Relaxed structures from a DFT study of gaseous Si(NCO)3; name: tris(isocyanato)silicon

They can include metastable forms and fragments. An ion may have rearranged or come apart. Learned potentials proposed many of the starting structures.

The neutral form of Si(NCO)3 (3 C, 3 N, 3 O and 1 Si atoms, doublet), relaxed in ωB97X-D3(BJ):
10
pbc="F F F"
Si 0.309 -0.238 0.088
O 0.233 -1.304 -3.711
C 0.091 -0.861 -2.646
N -0.094 -0.374 -1.563
O 2.176 3.067 1.169
C 1.464 2.226 0.798
N 0.694 1.392 0.404
O -2.184 -1.949 2.627
C -1.617 -1.319 1.832
N -1.073 -0.641 1.003

The cation of Si(NCO)3 (3 C, 3 N, 3 O and 1 Si atoms, charge +1, singlet), relaxed in ωB97X-D3(BJ):
10
pbc="F F F"
Si 0.003 -0.004 -0.008
O -0.728 -0.838 -3.731
C -0.388 -0.475 -2.704
N 0.014 -0.05 -1.629
O 2.655 2.681 0.944
C 1.855 1.874 0.838
N 0.995 1.007 0.781
O -1.938 -1.827 2.817
C -1.469 -1.397 1.87
N -0.999 -0.971 0.824

The anion of Si(NCO)3 (3 C, 3 N, 3 O and 1 Si atoms, charge -1, singlet), relaxed in ωB97X-D3(BJ):
10
pbc="F F F"
Si 0.687 -0.521 0.231
O 0.174 -1.209 -3.74
C 0.144 -0.864 -2.605
N 0.08 -0.493 -1.48
O 1.864 3.271 1.09
C 1.325 2.266 0.764
N 0.752 1.284 0.424
O -2.413 -1.76 2.546
C -1.664 -1.253 1.777
N -0.949 -0.722 0.994
